Relaxed crystal structures

LiOsO3 (R3c), relaxed in PBEsol:
{"group": "R3c", "cell": {"a": 5.031, "c": 13.209}, "sites": [["Li", "6a", 0, 0, 0], ["Os", "6a", 0, 0, 0.2151], ["O", "18b", 0.0382, 0.3366, 0.296]]}

PbHgO3 (R3c), relaxed in r2SCAN:
{"group": "R3c", "cell": {"a": 5.791, "c": 14.55}, "sites": [["Hg", "6a", 0, 0, 0], ["Pb", "6a", 0, 0, 0.2473], ["O", "18b", 0.0477, 0.3374, 0.3281]]}

LiRhO3 (R3c), relaxed in r2SCAN:
{"group": "R3c", "cell": {"a": 5.012, "c": 13.203}, "sites": [["Li", "6a", 0, 0, 0], ["Rh", "6a", 0, 0, 0.2109], ["O", "18b", 0.0312, 0.3417, 0.2868]]}

Cs3AuHg (R3c), relaxed in r2SCAN:
{"group": "R3c", "cell": {"a": 9.353, "c": 23.444}, "sites": [["Hg", "6a", 0, 0, 0], ["Au", "6a", 0, 0, 0.1223], ["Cs", "18b", -0.0208, 0.2924, 0.2292]]}

NaIrO3 (R-3c), relaxed in r2SCAN:
{"group": "R-3c", "cell": {"a": 5.39, "c": 12.864}, "sites": [["Na", "6a", 0, 0, 0.25], ["Ir", "6b", 0, 0, 0], ["O", "18e", 0.4078, 0, 0.25]]}

TlRhO3 (R3c), relaxed in r2SCAN:
{"group": "R3c", "cell": {"a": 5.546, "c": 13.214}, "sites": [["Tl", "6a", 0, 0, 0], ["Rh", "6a", 0, 0, 0.2366], ["O", "18b", 0.0697, 0.3568, 0.307]]}

Cs4O (I-43m), relaxed in r2SCAN:
{"group": "I-43m", "cell": {"a": 9.45}, "sites": [["Cs", "8c", 0.1618, 0.1618, 0.1618], ["O", "2a", 0, 0, 0]]}

AgBiO3 (R-3c), relaxed in r2SCAN:
{"group": "R-3c", "cell": {"a": 5.754, "c": 14.256}, "sites": [["Ag", "6a", 0, 0, 0.25], ["Bi", "6b", 0, 0, 0], ["O", "18e", 0.3891, 0, 0.25]]}

LiIrO3 (R3c), relaxed in PBEsol:
{"group": "R3c", "cell": {"a": 5.023, "c": 13.142}, "sites": [["Li", "6a", 0, 0, 0], ["Ir", "6a", 0, 0, 0.2134], ["O", "18b", 0.0291, 0.337, 0.2947]]}
